Relaxed structures: amorphous Si50Al40B10 oxynitride with 34% N

A learned potential made each cell by melting and quenching, and DFT then relaxed it at 0 K.

A cell of the glass, with its volume free (Al16B4N20O40Si20), relaxed in r2SCAN+rVV10:
100
Lattice="10.6454 0 0 0 10.6454 0 0 0 10.6454" pbc="T T T"
Si 10.59 8.396 0.089
Si 3.171 6.23 0.191
B 2.53 1.059 0.35
Al 8.342 2.616 0.419
Si 2.763 8.928 0.535
N 10.139 2.45 0.68
Al 0.08 0.64 0.818
N 7.795 0.903 0.985
O 9.414 8.02 1.089
O 1.284 8.543 1.063
Si 7.727 5.369 1.268
N 1.699 1.38 1.42
Al 6.159 0.505 1.521
O 3.986 8.816 1.53
Si 0.826 2.853 1.56
N 7.415 3.716 1.605
O 6.501 6.313 1.702
B 8.679 0.368 1.81
N 3.312 6.03 1.81
N 9.841 0.006 2.32
O 8.961 5.773 2.385
Al 5.002 6.154 2.547
O 6.114 9.746 2.528
N 1.019 4.05 2.653
Al 9.742 7.446 2.664
O 5.767 1.846 2.789
Al 2.071 5.571 3
Si 4.701 9.066 2.965
Si 6.672 3.323 3.05
O 0.561 6.571 3.19
O 5.364 4.408 3.357
Al 10.278 4.994 3.357
O 3.823 10.279 3.573
N 4.789 7.584 3.791
O 8.904 8.5 3.907
Al 4.446 1.167 3.95
Al 9.902 10.261 4.078
O 8.089 0.557 4.319
O 3.559 2.605 4.259
O 0.776 9.358 4.251
N 7.712 3.484 4.45
N 3.202 5.425 4.535
Si 4.192 4.044 4.588
O 7.501 6.463 5.005
N 9.877 4.956 5.105
Si 3.897 6.924 5.068
Al 8.826 2.133 5.31
Si 8.216 7.909 5.28
O 5.546 0.814 5.354
O 10.2 0.839 5.421
Si 8.151 4.959 5.366
Si 7.098 0.194 5.54
Si 1.7 9.337 5.532
O 2.804 8.086 5.672
O 2.576 10.636 5.894
N 5.142 3.823 6.018
N 7.347 9.225 6.119
O 9.522 7.651 6.235
N 7.517 1.558 6.634
Al 5.659 2.145 6.647
O 10.116 2.882 6.646
N 4.622 6.65 6.618
Si 10.019 4.536 6.759
O 0.678 9.139 6.869
Al 0.293 1.356 7
N 8.364 4.83 7.079
Si 4.887 5.078 7.113
B 10.088 8.568 7.083
Al 3.078 0.401 7.518
Al 3.458 7.809 7.518
O 2.074 6.894 7.875
Si 7.565 9.163 7.892
O 1.681 1.276 7.966
O 0.287 5.049 7.994
N 4.75 1.261 8.069
N 9.242 9.048 8.142
O 3.849 9.466 8.07
O 3.808 4.443 8.237
O 9.654 0.796 8.26
Si 8.09 1.464 8.261
O 6.099 4.97 8.359
O 7.245 0.036 8.619
O 6.285 8.538 8.637
Al 7.832 4.555 8.791
Si 1.11 6.147 8.88
Al 5.386 10.087 8.88
B 9.827 10.153 8.918
N 7.933 2.761 9.242
Si 4.905 4.535 9.433
O 0.14 7.242 9.605
Si 4.636 1.794 9.694
O 5.35 3.175 10.142
O 1.936 5.431 10.112
O 3.127 7.746 10.121
N 10.446 10.01 10.13
O 3.173 2.046 10.292
O 8.127 5.373 10.331
O 4.661 5.778 10.339
O 5.307 0.475 10.497
O 2.731 10.404 10.512

A cell of the glass, with its volume free (Al16B4N20O38Si19), relaxed in r2SCAN+rVV10:
97
Lattice="10.2705 0 0 0 10.2705 0 0 0 10.2705" pbc="T T T"
O 8.068 10.216 0.098
Al 6.822 8.947 0.323
N 7.413 7.219 0.387
N 3.273 9.024 0.36
O 10.205 8.972 0.545
Al 1.63 8.265 0.625
O 9.781 2.738 0.925
Al 8.375 3.873 0.921
O 5.32 4.259 1.15
Al 8.747 1.249 1.169
N 4.41 1.485 1.248
O 7.383 2.368 1.358
Al 1.231 3.034 1.354
B 2.76 5.354 1.351
O 1.622 4.73 1.582
Al 4.169 9.992 1.578
O 5.853 9.233 1.796
O 3.61 6.114 2.034
Si 7.844 6.787 1.961
Al 5.775 2.564 2.089
N 8.358 5.193 2.215
Si 9.943 9.048 2.194
N 1.169 8.234 2.437
N 9.563 0.433 2.601
O 8.672 8.057 2.632
O 1.819 2.227 2.742
Al 4.968 5.209 2.777
O 3.852 8.645 2.985
O 6.278 3.993 3.299
N 6.177 6.908 3.337
Si 5.494 8.503 3.26
Si 7.838 4.352 3.623
Si 2.293 8.604 3.569
O 6.091 1.536 3.736
O 8.67 2.948 3.774
O 3.894 4.286 3.827
O 2.147 10.159 3.931
Si 9.321 1.438 4.033
Si 1.875 1.467 4.125
B 6.793 0.39 4.214
N 5.777 9.632 4.444
N 8.09 0.457 4.806
N 7.849 5.46 4.948
Al 4.895 0.912 5.042
N 0.422 1.741 4.992
O 2.182 7.802 4.973
N 3.286 1.821 5.101
Si 6.704 6.732 5.064
Si 3.689 3.549 5.211
O 10.134 9.141 5.631
O 2.254 4.064 5.826
N 7.556 8.044 5.767
Si 8.548 9.439 5.834
O 10.249 4.609 6.004
O 5.364 6.562 6.033
O 4.93 3.681 6.222
Si 1.291 8.539 6.151
Al 0.724 2.975 6.313
Si 8.722 5.101 6.366
Al 1.584 5.441 6.663
O 0.786 7.056 6.81
O 2.194 9.651 6.824
N 5.119 0.948 6.878
O 7.902 3.779 6.861
Al 3.127 0.87 7.03
B 7.314 8.301 7.162
O 1.797 2.02 7.449
Al 5.466 2.704 7.539
N 7.977 9.599 7.519
O 3.233 6.028 7.614
N 8.791 6.208 7.641
Si 4.935 6.738 7.665
B 9.857 7.109 7.722
Al 6.509 0.356 7.997
O 6.539 7.608 8.021
O 4.151 8.197 8.049
O 9.877 2.779 8.08
O 7.121 2.008 8.297
O 1.258 4.812 8.301
Si 8.272 3.227 8.35
O 9.984 8.196 8.441
O 3.485 0.574 8.843
N 5.563 5.607 8.811
Si 0.911 1.96 8.859
Si 2.322 5.756 9.015
O 0.152 0.6 9.095
N 4.593 2.979 9.121
Al 7.393 6.091 9.093
Si 4.062 9.304 9.204
Al 9.373 9.547 9.271
O 5.704 9.731 9.404
N 7.987 4.34 9.536
Si 4.875 4.474 9.835
O 1.666 6.932 9.825
Si 3.626 1.893 10.024
N 1.978 2.352 10.109
O 3.296 5.078 10.176

A cell of the glass, with its volume free (Al16B4N20O40Si20), relaxed in r2SCAN+rVV10:
100
Lattice="10.4132 0 0 0 10.4132 0 0 0 10.4132" pbc="T T T"
Si 6.256 0.174 0.03
O 8.824 1.432 0.096
N 3.063 2.79 0.076
Si 4.017 4.165 0.477
Al 9.136 4.635 0.487
O 4.17 7.563 0.597
O 10.356 9.402 0.614
O 4.682 10.177 0.553
Al 3.12 0.908 0.888
O 0.423 4.32 0.882
Si 1.251 8.545 1.005
O 2.897 5.215 1.119
Si 6.626 4.519 1.326
O 7.962 3.434 1.433
N 5.302 3.477 1.382
Si 8.126 1.747 1.539
Si 4.106 8.867 1.472
N 6.763 0.779 1.583
O 9.111 5.86 1.692
N 2.5 9.621 1.665
O 1.087 7.211 1.907
Al 1.342 5.464 1.982
O 8.103 8.11 2.342
O 3.602 1.667 2.426
N 6.624 5.626 2.588
O 9.175 1.4 2.678
Si 8.078 6.531 2.691
Si 4.842 2.612 2.826
N 4.889 8.913 2.988
Al 6.216 10.232 3.143
O 1.17 0.863 3.383
O 1.564 4.594 3.439
B 8.451 8.951 3.366
O 9.903 9.214 3.537
Si 10.062 0.543 3.738
Al 2.476 10.112 3.654
O 5.604 1.466 3.847
O 4.987 3.86 3.859
O 4.375 6.35 3.944
Si 5.619 5.339 3.955
O 2.536 8.228 4.071
N 7.554 9.61 4.187
O 8.51 6.445 4.265
Si 4.168 7.941 4.261
Al 0.664 8.09 4.72
Si 1.02 4.764 4.924
O 3.729 10.411 4.898
O 0.677 6.364 5.047
O 10.266 3.559 5.102
N 9.424 0.862 5.287
Si 4.637 1.265 5.258
O 3.545 2.467 5.307
O 6.613 5.423 5.256
O 1.264 9.708 5.316
B 7.92 5.871 5.376
O 4.801 7.982 5.777
Al 8.359 9.81 5.827
Si 10.08 2.21 5.996
O 9.574 8.356 5.999
N 1.993 4.384 6.307
B 1.436 0.059 6.373
N 5.678 1.327 6.534
N 1.274 1.563 6.631
Si 2.624 2.821 6.583
N 8.668 5.757 6.619
Si 9.545 7.132 7.106
O 9.073 2.685 7.238
N 7.284 9.515 7.276
Si 4.767 7.838 7.419
Al 2.102 5.717 7.509
Al 8.242 4.28 7.643
O 0.723 6.99 7.559
O 1.638 9.803 7.595
Si 5.958 0.107 7.663
Al 5.497 2.6 7.935
N 3.305 7.106 7.925
O 4.746 9.407 7.938
N 3.568 2.638 7.981
N 6.475 4.142 7.979
Al 1.872 8.201 8.248
N 6.131 7.098 8.291
Al 1.145 0.883 8.519
O 8.866 7.688 8.507
O 9.849 0.412 8.624
Si 7.343 8.352 8.556
Al 9.393 2.225 8.99
Si 6.037 5.45 8.97
N 6.033 1.158 9.071
B 3.188 2.104 9.223
O 0.72 2.495 9.163
O 1.913 5.233 9.169
O 9.041 4.013 9.262
O 2.658 0.783 9.483
N 4.567 5.175 9.696
Al 3.243 6.487 9.94
Al 1.491 3.789 10.035
O 1.826 7.955 9.967
N 7.351 9.311 10
Al 9.088 10.02 10.039
O 7.101 5.308 10.373

A cell of the glass, with its volume free (Al15B4N21O39Si21), relaxed in r2SCAN+rVV10:
100
Lattice="10.7873 0 0 0 10.7873 0 0 0 10.7873" pbc="T T T"
O 9.807 3.208 0.131
O 5.742 4.473 0.102
O 2.445 2.374 0.528
O 2.316 7.536 0.629
O 2.269 4.882 0.658
O 10.102 7.034 0.759
O 7.286 7.876 0.775
O 8.016 5.304 0.942
Si 3.054 0.931 0.955
O 7.75 10.442 0.98
Al 0.675 8.155 1.325
O 4.627 1.179 1.433
Si 6.448 5.05 1.37
Al 2.647 6.093 1.748
Si 9.113 6.163 1.726
Al 9.688 3.264 1.788
O 8.074 2.756 1.955
O 5.837 6.495 2.106
O 2.413 0.195 2.246
Si 6.935 7.735 2.335
O 10.605 9.268 2.335
O 10.137 4.994 2.395
B 4.923 1.667 2.648
Al 7.353 10.693 2.649
N 6.148 4.314 2.89
N 1.289 6.858 2.938
N 8.356 7.027 2.953
O 6.308 1.411 3.059
O 10.484 2.427 3.143
N 6.388 9.113 3.121
Si 7.136 2.971 3.211
N 3.615 5.907 3.311
O 4.133 2.342 3.487
O 8.994 0.243 3.607
Si 0.394 5.557 3.676
Si 5.226 5.565 3.772
Si 10.258 9.884 3.776
Al 2.521 10.261 3.821
N 3.531 8.678 3.916
B 0.516 2.92 4.129
Si 2.706 7.18 4.056
N 1.201 4.168 4.217
Si 5.242 8.599 4.34
O 0.848 10.453 4.435
Al 9.136 7.331 4.503
Al 9.407 1.76 4.65
N 7.977 2.947 4.632
O 10.167 6.038 4.831
N 5.696 6.948 4.839
O 9.582 8.9 4.885
Al 4.185 2.957 5.131
O 5.07 4.522 5.211
O 3.214 0.285 5.334
O 5.516 9.802 5.445
N 0.34 2.258 5.457
O 2.089 7.049 5.581
O 5.446 1.677 5.716
Si 1.408 3.685 5.931
Al 7.124 2.174 5.973
Si 4.68 0.228 6.093
O 8.574 1.079 6.19
N 2.778 2.778 6.208
Al 1.82 1.136 6.296
Al 5.34 5.927 6.396
N 1.082 4.99 6.946
Si 2.262 6.266 7.028
O 3.841 6.13 7.171
O 7.136 2.853 7.589
N 1.723 0.15 7.81
N 4.752 0.152 7.77
Si 8.894 0.933 7.767
B 6.732 4.039 7.815
O 5.734 8.425 7.844
N 6.163 5.205 7.939
O 9.832 10.344 8.121
N 7.597 10.731 8.325
O 9.592 2.216 8.414
Si 6.043 10.043 8.383
Si 0.632 5.221 8.608
N 1.794 6.56 8.69
B 8.642 9.781 8.692
Al 3.225 10.623 8.726
O 10.032 6.001 8.972
O 3.354 8.694 9.083
Al 0.592 10.455 9.15
Si 4.958 8.151 9.296
N 0.983 3.695 9.361
O 3.648 3.961 9.365
Al 4.963 5.074 9.446
N 8.546 8.749 9.588
Si 10.592 2.493 9.746
Al 9.93 7.555 9.796
Si 2.067 7.84 9.765
O 4.768 6.738 9.944
N 0.634 8.751 10.017
N 5.803 9.484 10.016
O 0.224 1.007 10.181
O 3.03 0.035 10.422
Si 2.415 3.696 10.36
Si 7.344 9.258 10.749

A cell of the glass, with its volume free (Al17B4N21O40Si20), relaxed in r2SCAN+rVV10:
102
Lattice="10.6958 0 0 0 10.6958 0 0 0 10.6958" pbc="T T T"
N 7.998 1.851 0.228
Al 0.267 8.942 0.152
B 9.731 4.3 0.431
O 0.126 5.143 0.509
O 2.701 0.911 0.601
Al 1.694 6.118 0.638
Si 6.086 5.429 0.654
O 7.781 9.038 0.657
Si 3.667 8.287 1.07
O 3.233 6.77 1.233
O 7.238 6.276 1.397
O 5.151 8.636 1.397
N 9.051 4.001 1.6
O 5.185 4.723 1.804
N 2.562 9.236 1.946
O 10.628 9.372 1.868
Al 8.117 2.432 1.954
Al 6.69 9.012 1.98
Si 2.749 0.239 2.075
O 0.849 6.709 2.179
Al 10.351 5.249 2.36
N 6.397 2.444 2.743
Al 1.235 8.281 2.833
Al 10.451 0.12 2.865
O 9.088 1.242 2.906
O 6.528 10.452 2.914
Si 7.469 6.269 2.997
O 1.428 0.708 3.127
N 3.884 0.912 3.106
Si 5.679 3.929 3.176
O 0.62 4.083 3.219
Si 5.596 1.01 3.285
N 9.155 6.395 3.306
O 6.669 7.695 3.376
N 6.952 4.906 3.864
N 4.499 3.72 4.441
B 9.29 7.097 4.406
Al 2.673 1.285 4.503
O 0.909 8.498 4.551
O 10.014 10.425 4.584
Al 8.98 1.194 4.719
Si 0.452 3.621 4.725
N 5.623 1.121 5.019
Al 5.737 7.768 4.98
O 10.007 2.539 5.067
O 1.949 2.918 5.147
O 4.054 7.659 5.401
N 9.166 7.914 5.444
Si 5.258 2.672 5.545
Si 10.431 9.105 5.505
Si 7.308 4.938 5.615
O 0.259 4.995 5.58
Al 3.223 4.097 5.782
N 6.79 6.507 5.906
N 6.639 9.102 5.889
O 6.613 3.425 6.031
Si 6.393 0.059 6.134
O 2.95 0.519 6.07
N 7.979 0.887 6.255
Si 7.662 7.848 6.482
O 8.555 4.437 6.559
N 2.577 5.652 6.561
Si 3.402 7.121 6.782
O 4.277 2.927 6.877
Al 8.089 2.725 7.033
Si 0.907 5.475 7.001
B 3.687 0.473 7.206
N 10.318 9.51 7.161
N 5.208 0.292 7.408
Al 9.22 0.269 7.58
O 0.169 6.81 7.61
O 2.452 8.22 7.627
O 9.629 1.988 7.852
O 4.609 6.9 7.885
O 0.831 4.255 8.021
N 8.235 7.789 8.033
Si 9.897 8.044 8.076
Al 4.963 2.014 8.491
N 3.341 0.712 8.641
N 7.002 2.396 8.617
Al 10.688 3.009 8.795
O 8.117 10.514 8.969
Al 4.817 10.138 9.124
Si 2.183 8.585 9.205
O 6.079 8.742 9.177
Si 4.993 7.535 9.302
O 4.294 3.229 9.613
Al 7.887 8.759 9.636
Si 7.233 0.983 9.739
O 1.04 2.014 9.693
O 9.747 8.426 9.716
N 1.295 9.943 9.7
Si 2.04 0.767 9.778
O 9.351 3.857 9.774
N 3.75 8.622 9.92
Si 7.777 3.232 9.958
B 3.388 3.998 10.015
O 5.689 0.629 10.065
O 1.346 7.508 10.195
O 5.314 6.354 10.302
O 6.817 4.417 10.361
O 2.534 4.803 10.417

A cell of the glass, with its volume free (Al16B4N20O40Si20), relaxed in r2SCAN+rVV10:
100
Lattice="10.6345 0 0 0 10.6345 0 0 0 10.6345" pbc="T T T"
N 7.742 5.575 0.135
O 7.47 9.702 0.486
Si 9.273 6.237 0.67
O 3.78 3.097 0.835
N 5.991 1.204 0.881
Al 5.633 3.021 1.06
O 2.104 6.089 1.068
B 6.707 5.71 1.15
Al 10.434 3.147 1.28
N 10.058 4.914 1.355
O 3.665 8.469 1.352
O 6.272 6.913 1.537
Al 10.204 8.959 1.68
N 9.006 7.567 1.815
Si 6.66 10.526 1.762
O 1.408 3.523 2.066
N 6.102 4.563 2.087
Si 2.897 2.951 2.244
Al 0.965 5.259 2.178
Al 5.099 7.973 2.207
Al 2.42 7.421 2.285
O 9.42 2.347 2.356
N 1.105 8.612 2.51
O 2.745 1.45 2.759
O 10.025 10.413 2.79
O 7.586 0.635 2.879
O 4.022 6.655 2.934
N 5.948 9.438 2.876
B 8.405 7.431 3.06
Si 9.08 1.061 3.188
O 3.69 3.974 3.212
Si 4.741 5.206 3.217
O 1.384 6.145 3.571
O 8.287 6.072 3.707
Al 7.169 4.67 3.792
Al 0.673 9.65 3.897
N 8.102 8.315 4.242
Si 2.815 1.171 4.402
O 4.426 0.879 4.483
Si 6.593 9.215 4.483
N 5.647 5.383 4.598
O 2.136 10.322 4.688
O 9.3 1.215 4.755
O 7.759 3.619 4.992
O 5.518 8.105 5.093
Al 0.953 6.44 5.247
Si 8.458 6.918 5.229
N 2.14 2.341 5.3
O 0.045 9.37 5.55
O 9.916 6.617 5.714
Si 5.672 6.618 5.767
N 6.645 10.499 5.791
Si 5.191 0.873 5.884
O 10.311 3.375 5.99
N 2.152 7.649 6.037
Si 9.51 1.975 6.149
Si 1.342 3.445 6.168
O 5.469 2.384 6.349
N 1.789 5.059 6.282
O 7.269 6.593 6.283
Al 1.783 9.404 6.323
Al 6.904 3.289 6.441
Si 2.776 6.331 6.831
O 4.331 0.114 7.015
O 8.007 1.894 6.96
N 4.533 6.361 7.003
Al 9.864 9.743 7.089
N 10.299 0.894 7.15
Si 7.297 0.301 7.365
B 0.974 1.115 7.552
N 1.942 0.125 7.675
O 1.195 2.611 7.869
O 6.842 4.308 7.972
O 0.185 8.657 8.017
N 8.315 9.819 8.166
Si 3.464 0.496 8.355
O 6.296 0.815 8.579
O 2.659 6.292 8.555
Si 4.366 6.246 8.698
O 3.585 2.024 8.876
O 9.631 3.961 8.892
B 5.859 4.004 8.984
Si 0.414 3.273 9.211
N 4.647 4.659 9.24
Al 8.041 4.337 9.461
Si 0.253 8.31 9.553
O 3.861 10.175 9.57
Al 3.317 3.467 9.727
O 1.67 4.295 9.683
O 4.673 7.461 9.662
Si 8.496 10.132 9.882
O 8.373 1.13 10.047
Si 6.75 1.482 10.005
N 6.521 3.187 10.001
Al 1.512 6.153 10.033
O 1.817 8.199 10.008
N 10.362 6.798 10.06
Al 3.528 8.673 10.263
O 0.286 2.284 10.461
O 9.983 9.488 10.453
